Relaxed structures from a DFT study of CH3CH2CH2CH3 adsorbed on Si-terminated C49-TiSi2(021) (axes a < c < b)

They can include metastable forms and reference structures, such as a clean host or a free molecule. Learned potentials proposed many of the starting structures, and made any amorphous part.

A slab (C4H10Si60Ti30), relaxed in rev-vdW-DF2 with the first 50 atoms held:
104
Lattice="11.7086 0 0 -1.6479 11.592 0 0 0 25" pbc="T T F"
Si 1.822 2.099 6
Si 10.859 4.418 6
Si 8.188 6.736 6
Si 5.517 9.055 6
Si 2.845 11.373 6
Si 8.806 2.053 6.371
Si 6.135 4.371 6.371
Si 3.464 6.689 6.371
Si 0.793 9.008 6.371
Si 9.83 11.326 6.371
Ti 7.108 0.096 7.026
Ti 4.437 2.414 7.026
Ti 1.766 4.732 7.026
Ti -0.906 7.051 7.026
Ti 8.132 9.369 7.026
Ti 11.299 2.226 7.299
Ti 8.627 4.544 7.299
Ti 5.956 6.863 7.299
Ti 3.285 9.181 7.299
Ti 0.614 11.499 7.299
Si 9.6 0.269 7.954
Si 6.929 2.587 7.954
Si 4.258 4.906 7.954
Si 1.586 7.224 7.954
Si -1.085 9.543 7.954
Si 4.876 0.222 8.325
Si 2.205 2.541 8.325
Si -0.466 4.859 8.325
Si 8.571 7.177 8.325
Si 5.9 9.496 8.325
Si 0.732 0.844 9.162
Si 9.77 3.162 9.162
Si 7.098 5.481 9.162
Si 4.427 7.799 9.162
Si 1.756 10.117 9.162
Si 7.717 0.797 9.533
Si 5.045 3.115 9.533
Si 2.374 5.434 9.533
Si -0.297 7.752 9.533
Si 8.74 10.07 9.533
Ti 3.347 1.158 10.188
Ti 0.676 3.477 10.188
Ti 9.713 5.795 10.188
Ti 7.042 8.114 10.188
Ti 4.371 10.432 10.188
Ti 10.209 0.97 10.46
Ti 7.538 3.289 10.46
Ti 4.866 5.607 10.46
Ti 2.195 7.926 10.46
Ti -0.476 10.244 10.46
Si 5.844 1.337 11.136
Si 3.172 3.656 11.135
Si 0.501 5.974 11.136
Si 9.538 8.292 11.136
Si 6.869 10.611 11.136
Si 1.149 1.325 11.515
Si 10.186 3.643 11.516
Si 7.515 5.961 11.516
Si 4.846 8.28 11.516
Si 2.174 10.598 11.515
Si 8.715 1.947 12.326
Si 6.044 4.266 12.326
Si 3.374 6.585 12.326
Si 0.701 8.903 12.322
Si 9.739 11.222 12.327
Si 3.925 1.828 12.81
Si 1.254 4.145 12.811
Si 10.291 6.462 12.813
Si 7.62 8.781 12.813
Si 4.952 11.098 12.809
Ti 11.252 2.172 13.338
Ti 8.58 4.49 13.338
Ti 5.909 6.808 13.339
Ti 3.238 9.127 13.334
Ti 0.567 11.446 13.331
Ti 6.461 2.048 13.614
Ti 3.791 4.368 13.614
Ti 1.12 6.688 13.614
Ti 10.158 9.006 13.615
Ti 7.486 11.322 13.616
Si 4.795 0.126 14.351
Si 2.122 2.449 14.363
Si -0.548 4.765 14.366
Si 8.488 7.085 14.367
Si 5.816 9.403 14.367
Si 8.887 2.146 14.643
Si 6.216 4.463 14.643
Si 3.545 6.782 14.643
Si 0.873 9.102 14.638
Si 9.916 11.422 14.644
H 3.049 1.018 17.087
H 3.433 8.671 17.123
H 1.288 10.078 17.125
H 3.537 11.2 17.139
H 1.595 0.438 17.929
C 2.695 0.462 17.97
C 3.762 9.233 18.014
H 4.862 9.255 18.004
C 3.169 10.639 18.019
C 1.641 10.65 18.008
H 2.986 1.04 18.861
H 3.443 8.66 18.899
H 1.261 10.099 18.886
H 3.53 11.197 18.901

A slab (C4H10Si60Ti30), relaxed in rev-vdW-DF2 with the first 50 atoms held:
104
Lattice="11.7086 0 0 -1.6479 11.592 0 0 0 25" pbc="T T F"
Si 1.822 2.099 6
Si 10.859 4.418 6
Si 8.188 6.736 6
Si 5.517 9.055 6
Si 2.845 11.373 6
Si 8.806 2.053 6.371
Si 6.135 4.371 6.371
Si 3.464 6.689 6.371
Si 0.793 9.008 6.371
Si 9.83 11.326 6.371
Ti 7.108 0.096 7.026
Ti 4.437 2.414 7.026
Ti 1.766 4.732 7.026
Ti -0.906 7.051 7.026
Ti 8.132 9.369 7.026
Ti 11.299 2.226 7.299
Ti 8.627 4.544 7.299
Ti 5.956 6.863 7.299
Ti 3.285 9.181 7.299
Ti 0.614 11.499 7.299
Si 9.6 0.269 7.954
Si 6.929 2.587 7.954
Si 4.258 4.906 7.954
Si 1.586 7.224 7.954
Si -1.085 9.543 7.954
Si 4.876 0.222 8.325
Si 2.205 2.541 8.325
Si -0.466 4.859 8.325
Si 8.571 7.177 8.325
Si 5.9 9.496 8.325
Si 0.732 0.844 9.162
Si 9.77 3.162 9.162
Si 7.098 5.481 9.162
Si 4.427 7.799 9.162
Si 1.756 10.117 9.162
Si 7.717 0.797 9.533
Si 5.045 3.115 9.533
Si 2.374 5.434 9.533
Si -0.297 7.752 9.533
Si 8.74 10.07 9.533
Ti 3.347 1.158 10.188
Ti 0.676 3.477 10.188
Ti 9.713 5.795 10.188
Ti 7.042 8.114 10.188
Ti 4.371 10.432 10.188
Ti 10.209 0.97 10.46
Ti 7.538 3.289 10.46
Ti 4.866 5.607 10.46
Ti 2.195 7.926 10.46
Ti -0.476 10.244 10.46
Si 5.845 1.337 11.136
Si 3.173 3.655 11.135
Si 0.501 5.973 11.135
Si 9.538 8.294 11.135
Si 6.867 10.611 11.137
Si 1.149 1.324 11.515
Si 10.186 3.643 11.515
Si 7.514 5.961 11.515
Si 4.843 8.279 11.516
Si 2.172 10.597 11.516
Si 8.715 1.948 12.327
Si 6.045 4.266 12.327
Si 3.373 6.585 12.327
Si 0.702 8.904 12.326
Si 9.739 11.222 12.327
Si 3.926 1.825 12.811
Si 1.258 4.142 12.811
Si 10.289 6.466 12.806
Si 7.62 8.779 12.815
Si 4.949 11.098 12.814
Ti 11.251 2.172 13.335
Ti 8.58 4.49 13.336
Ti 5.908 6.808 13.338
Ti 3.236 9.126 13.339
Ti 0.566 11.446 13.338
Ti 6.461 2.049 13.615
Ti 3.791 4.367 13.614
Ti 1.117 6.685 13.611
Ti 10.157 9.004 13.615
Ti 7.485 11.323 13.615
Si -0.555 4.764 14.346
Si 4.793 0.129 14.366
Si 2.127 2.445 14.366
Si 8.492 7.08 14.369
Si 5.817 9.402 14.367
Si 8.887 2.146 14.644
Si 6.216 4.464 14.644
Si 3.542 6.781 14.644
Si 0.873 9.101 14.642
Si 9.91 11.42 14.644
H 1.332 4.492 16.907
H -0.109 2.371 16.973
H 0.284 6.781 17.133
H 10.556 4.661 17.25
H 1.933 6.76 17.798
C 11.201 2.712 17.943
C 0.907 4.829 17.871
C 0.918 6.354 17.928
H 10.183 2.305 18.048
C -0.492 4.236 18.031
H 0.117 2.262 18.73
H 1.569 4.417 18.653
H 0.531 6.72 18.892
H 10.787 4.562 18.995

A slab (C4H10Si60Ti30), relaxed in rev-vdW-DF2 with the first 50 atoms held:
104
Lattice="11.7086 0 0 -1.6479 11.592 0 0 0 25" pbc="T T F"
Si 1.822 2.099 6
Si 10.859 4.418 6
Si 8.188 6.736 6
Si 5.517 9.055 6
Si 2.845 11.373 6
Si 8.806 2.053 6.371
Si 6.135 4.371 6.371
Si 3.464 6.689 6.371
Si 0.793 9.008 6.371
Si 9.83 11.326 6.371
Ti 7.108 0.096 7.026
Ti 4.437 2.414 7.026
Ti 1.766 4.732 7.026
Ti -0.906 7.051 7.026
Ti 8.132 9.369 7.026
Ti 11.299 2.226 7.299
Ti 8.627 4.544 7.299
Ti 5.956 6.863 7.299
Ti 3.285 9.181 7.299
Ti 0.614 11.499 7.299
Si 9.6 0.269 7.954
Si 6.929 2.587 7.954
Si 4.258 4.906 7.954
Si 1.586 7.224 7.954
Si -1.085 9.543 7.954
Si 4.876 0.222 8.325
Si 2.205 2.541 8.325
Si -0.466 4.859 8.325
Si 8.571 7.177 8.325
Si 5.9 9.496 8.325
Si 0.732 0.844 9.162
Si 9.77 3.162 9.162
Si 7.098 5.481 9.162
Si 4.427 7.799 9.162
Si 1.756 10.117 9.162
Si 7.717 0.797 9.533
Si 5.045 3.115 9.533
Si 2.374 5.434 9.533
Si -0.297 7.752 9.533
Si 8.74 10.07 9.533
Ti 3.347 1.158 10.188
Ti 0.676 3.477 10.188
Ti 9.713 5.795 10.188
Ti 7.042 8.114 10.188
Ti 4.371 10.432 10.188
Ti 10.209 0.97 10.46
Ti 7.538 3.289 10.46
Ti 4.866 5.607 10.46
Ti 2.195 7.926 10.46
Ti -0.476 10.244 10.46
Si 5.844 1.337 11.137
Si 3.173 3.655 11.136
Si 0.502 5.973 11.135
Si 9.538 8.293 11.134
Si 6.867 10.611 11.136
Si 1.149 1.323 11.516
Si 10.186 3.642 11.515
Si 7.515 5.961 11.516
Si 4.843 8.279 11.516
Si 2.172 10.598 11.516
Si 8.715 1.947 12.325
Si 6.044 4.266 12.327
Si 3.373 6.584 12.327
Si 0.702 8.903 12.327
Si 9.739 11.222 12.327
Si 3.925 1.825 12.815
Si 1.255 4.143 12.812
Si 10.293 6.463 12.807
Si 7.62 8.781 12.81
Si 4.949 11.097 12.815
Ti 11.251 2.171 13.336
Ti 8.581 4.49 13.336
Ti 5.909 6.808 13.337
Ti 3.237 9.126 13.338
Ti 0.566 11.444 13.338
Ti 6.462 2.048 13.615
Ti 3.79 4.367 13.616
Ti 1.119 6.685 13.614
Ti 10.156 9.003 13.613
Ti 7.485 11.322 13.616
Si 4.794 0.127 14.367
Si 2.12 2.447 14.368
Si -0.552 4.766 14.359
Si 8.49 7.083 14.358
Si 5.82 9.399 14.368
Si 8.887 2.145 14.641
Si 6.217 4.463 14.644
Si 3.545 6.782 14.644
Si 0.872 9.099 14.643
Si 9.91 11.419 14.644
H 8.395 3.957 17.099
H 9.758 6.037 17.133
H 10.924 3.708 17.195
H 7.225 6.268 17.194
H 10.101 2.356 18.008
C 10.275 3.442 18.046
C 8.967 4.228 18.007
C 9.172 5.742 18.024
H 8.027 7.608 18.037
C 7.859 6.521 18.06
H 8.33 3.935 18.86
H 9.791 6.016 18.897
H 10.839 3.659 18.966
H 7.284 6.285 18.968

A slab (C4H10Si60Ti30), relaxed in rev-vdW-DF2 with the first 50 atoms held:
104
Lattice="11.7086 0 0 -1.6479 11.592 0 0 0 25" pbc="T T F"
Si 1.822 2.099 6
Si 10.859 4.418 6
Si 8.188 6.736 6
Si 5.517 9.055 6
Si 2.845 11.373 6
Si 8.806 2.053 6.371
Si 6.135 4.371 6.371
Si 3.464 6.689 6.371
Si 0.793 9.008 6.371
Si 9.83 11.326 6.371
Ti 7.108 0.096 7.026
Ti 4.437 2.414 7.026
Ti 1.766 4.732 7.026
Ti -0.906 7.051 7.026
Ti 8.132 9.369 7.026
Ti 11.299 2.226 7.299
Ti 8.627 4.544 7.299
Ti 5.956 6.863 7.299
Ti 3.285 9.181 7.299
Ti 0.614 11.499 7.299
Si 9.6 0.269 7.954
Si 6.929 2.587 7.954
Si 4.258 4.906 7.954
Si 1.586 7.224 7.954
Si -1.085 9.543 7.954
Si 4.876 0.222 8.325
Si 2.205 2.541 8.325
Si -0.466 4.859 8.325
Si 8.571 7.177 8.325
Si 5.9 9.496 8.325
Si 0.732 0.844 9.162
Si 9.77 3.162 9.162
Si 7.098 5.481 9.162
Si 4.427 7.799 9.162
Si 1.756 10.117 9.162
Si 7.717 0.797 9.533
Si 5.045 3.115 9.533
Si 2.374 5.434 9.533
Si -0.297 7.752 9.533
Si 8.74 10.07 9.533
Ti 3.347 1.158 10.188
Ti 0.676 3.477 10.188
Ti 9.713 5.795 10.188
Ti 7.042 8.114 10.188
Ti 4.371 10.432 10.188
Ti 10.209 0.97 10.46
Ti 7.538 3.289 10.46
Ti 4.866 5.607 10.46
Ti 2.195 7.926 10.46
Ti -0.476 10.244 10.46
Si 5.844 1.337 11.137
Si 3.173 3.655 11.136
Si 0.502 5.974 11.135
Si 9.539 8.292 11.135
Si 6.867 10.612 11.135
Si 1.149 1.324 11.516
Si 10.187 3.642 11.516
Si 7.515 5.961 11.515
Si 4.843 8.279 11.515
Si 2.172 10.598 11.516
Si 8.716 1.948 12.327
Si 6.044 4.266 12.327
Si 3.373 6.584 12.327
Si 0.702 8.903 12.327
Si 9.739 11.222 12.327
Si 3.925 1.825 12.814
Si 1.256 4.143 12.81
Si 10.295 6.46 12.811
Si 7.618 8.784 12.807
Si 4.949 11.097 12.815
Ti 11.251 2.172 13.338
Ti 8.58 4.49 13.335
Ti 5.909 6.808 13.336
Ti 3.237 9.126 13.338
Ti 0.565 11.444 13.339
Ti 6.462 2.049 13.615
Ti 3.79 4.367 13.615
Ti 1.12 6.685 13.614
Ti 10.154 9.003 13.612
Ti 7.485 11.322 13.615
Si 8.482 7.083 14.348
Si 4.794 0.128 14.367
Si 2.121 2.447 14.367
Si -0.543 4.761 14.364
Si 5.821 9.398 14.368
Si 8.886 2.146 14.644
Si 6.216 4.464 14.644
Si 3.545 6.782 14.644
Si 0.871 9.098 14.643
Si 9.91 11.418 14.643
H 8.974 4.57 16.928
H 10.454 6.669 16.877
H 9.458 8.971 17.175
H 7.981 6.873 17.266
H -0.593 8.901 17.817
C 8.598 4.899 17.911
C 10.052 6.99 17.857
H 7.575 4.51 18.025
C 8.645 6.42 18.028
C 10.094 8.513 17.951
H 10.72 6.546 18.617
H 9.227 4.421 18.679
H 9.726 8.862 18.929
H 8.238 6.735 19.006

A slab (C4H10Si60Ti30), relaxed in rev-vdW-DF2 with the first 50 atoms held:
104
Lattice="11.7086 0 0 -1.6479 11.592 0 0 0 25" pbc="T T F"
Si 1.822 2.099 6
Si 10.859 4.418 6
Si 8.188 6.736 6
Si 5.517 9.055 6
Si 2.845 11.373 6
Si 8.806 2.053 6.371
Si 6.135 4.371 6.371
Si 3.464 6.689 6.371
Si 0.793 9.008 6.371
Si 9.83 11.326 6.371
Ti 7.108 0.096 7.026
Ti 4.437 2.414 7.026
Ti 1.766 4.732 7.026
Ti -0.906 7.051 7.026
Ti 8.132 9.369 7.026
Ti 11.299 2.226 7.299
Ti 8.627 4.544 7.299
Ti 5.956 6.863 7.299
Ti 3.285 9.181 7.299
Ti 0.614 11.499 7.299
Si 9.6 0.269 7.954
Si 6.929 2.587 7.954
Si 4.258 4.906 7.954
Si 1.586 7.224 7.954
Si -1.085 9.543 7.954
Si 4.876 0.222 8.325
Si 2.205 2.541 8.325
Si -0.466 4.859 8.325
Si 8.571 7.177 8.325
Si 5.9 9.496 8.325
Si 0.732 0.844 9.162
Si 9.77 3.162 9.162
Si 7.098 5.481 9.162
Si 4.427 7.799 9.162
Si 1.756 10.117 9.162
Si 7.717 0.797 9.533
Si 5.045 3.115 9.533
Si 2.374 5.434 9.533
Si -0.297 7.752 9.533
Si 8.74 10.07 9.533
Ti 3.347 1.158 10.188
Ti 0.676 3.477 10.188
Ti 9.713 5.795 10.188
Ti 7.042 8.114 10.188
Ti 4.371 10.432 10.188
Ti 10.209 0.97 10.46
Ti 7.538 3.289 10.46
Ti 4.866 5.607 10.46
Ti 2.195 7.926 10.46
Ti -0.476 10.244 10.46
Si 5.844 1.337 11.136
Si 3.172 3.655 11.137
Si 0.503 5.973 11.135
Si 9.538 8.292 11.135
Si 6.867 10.611 11.135
Si 1.149 1.324 11.516
Si 10.187 3.641 11.515
Si 7.515 5.961 11.515
Si 4.843 8.279 11.516
Si 2.172 10.597 11.516
Si 8.716 1.947 12.325
Si 6.043 4.266 12.325
Si 3.373 6.585 12.328
Si 0.702 8.903 12.327
Si 9.739 11.221 12.327
Si 3.925 1.825 12.814
Si 1.253 4.144 12.815
Si 10.296 6.46 12.809
Si 7.619 8.783 12.809
Si 4.949 11.098 12.813
Ti 11.25 2.17 13.339
Ti 8.579 4.49 13.334
Ti 5.91 6.808 13.335
Ti 3.237 9.126 13.338
Ti 0.566 11.444 13.338
Ti 6.462 2.049 13.615
Ti 3.79 4.367 13.616
Ti 1.119 6.685 13.616
Ti 10.155 9.002 13.612
Ti 7.484 11.322 13.615
Si 8.488 7.079 14.348
Si 4.795 0.127 14.367
Si 2.122 2.446 14.367
Si -0.551 4.764 14.369
Si 5.817 9.401 14.366
Si 8.887 2.144 14.642
Si 6.214 4.462 14.641
Si 3.546 6.782 14.645
Si 0.871 9.1 14.644
Si 9.91 11.416 14.644
H 8.469 4.131 17.041
H 6.892 6.161 17.047
H 9.374 6.494 17.173
H 7.79 8.526 17.181
H 9.983 4.197 17.968
C 8.933 4.526 17.961
C 8.816 6.047 18.017
C 7.369 6.539 17.972
C 7.249 8.06 18.021
H 6.2 8.389 17.964
H 8.423 4.054 18.815
H 6.803 6.088 18.807
H 9.301 6.427 18.934
H 7.677 8.461 18.953
